Relaxed structures: Fm-3m Au(100) on P42/mnm CrO2(100)

3 cells of Au(100) on 2 of CrO2(100), with [011] along [001]; the film is strained by +1.0% and +0.2% in the plane and −1.1% along its normal. The learned potential PET-MAD placed the film on the substrate, for up to three pairs of terminations. DFT then relaxed up to 6 Å on each side of the interface, with the rest of the substrate held and the rest of the film rigid, and the same atoms of each slab alone.

The interface (Au18Cr12O24), relaxed in r2SCAN+rVV10:
54
Lattice="2.9141 0 0 0 8.8125 0 0 0 38.4" pbc="T T F"
O 0 1.333 6.714
O 0 5.74 6.714
Cr 1.457 2.203 7.583
Cr 1.457 6.609 7.583
O 0 3.073 8.453
O 0 7.479 8.453
O 1.457 0.87 8.917
O 1.457 5.276 8.917
Cr 0 0 9.787
Cr 0 4.406 9.787
O 1.457 3.537 10.656
O 1.457 7.943 10.656
O 0 1.333 11.12
O 0 5.74 11.12
Cr 1.457 2.203 11.99
Cr 1.457 6.609 11.99
O 0 3.073 12.859
O 0 7.479 12.859
O 1.457 0.87 13.323
O 1.457 5.276 13.323
Cr 2.913 4.393 14.175
Cr 2.913 8.811 14.173
O 1.456 7.942 15.032
O 1.456 3.528 15.051
O 0 5.732 15.535
O 2.913 1.316 15.567
Cr 1.458 6.62 16.339
Cr 1.457 2.203 16.382
O 0 7.522 17.23
O 2.913 3.115 17.274
O 1.461 5.372 17.785
O 1.46 0.963 17.852
Cr 0.001 4.376 18.499
Cr 0 8.72 18.516
O 1.455 8.032 19.513
O 1.454 3.801 19.56
Au 1.447 0.104 21.534
Au 1.443 2.921 21.553
Au 1.444 5.929 21.593
Au 2.904 1.509 23.528
Au 2.901 4.446 23.542
Au 2.902 7.399 23.539
Au 1.446 0.044 25.561
Au 1.445 2.978 25.561
Au 1.444 5.92 25.567
Au 2.901 1.511 27.59
Au 2.901 4.448 27.59
Au 2.901 7.386 27.59
Au 1.439 0.034 29.633
Au 1.439 2.972 29.633
Au 1.439 5.91 29.633
Au 2.898 1.504 31.644
Au 2.898 4.442 31.644
Au 2.898 7.379 31.644

The strained slab of Fm-3m Au(100) alone (Au18), relaxed in r2SCAN+rVV10:
18
Lattice="2.9141 0 0 0 8.8125 0 0 0 24" pbc="T T F"
Au 1.438 0.027 7.033
Au 1.438 2.967 7.033
Au 1.438 5.903 7.033
Au 2.894 1.497 8.994
Au 2.894 4.435 8.995
Au 2.894 7.372 8.995
Au 1.435 0.029 11.003
Au 1.435 2.966 11.003
Au 1.435 5.904 11.004
Au 2.89 1.497 13.014
Au 2.89 4.435 13.014
Au 2.89 7.372 13.014
Au 1.428 0.021 15.057
Au 1.428 2.958 15.057
Au 1.428 5.896 15.057
Au 2.887 1.491 17.067
Au 2.887 4.428 17.067
Au 2.887 7.366 17.067
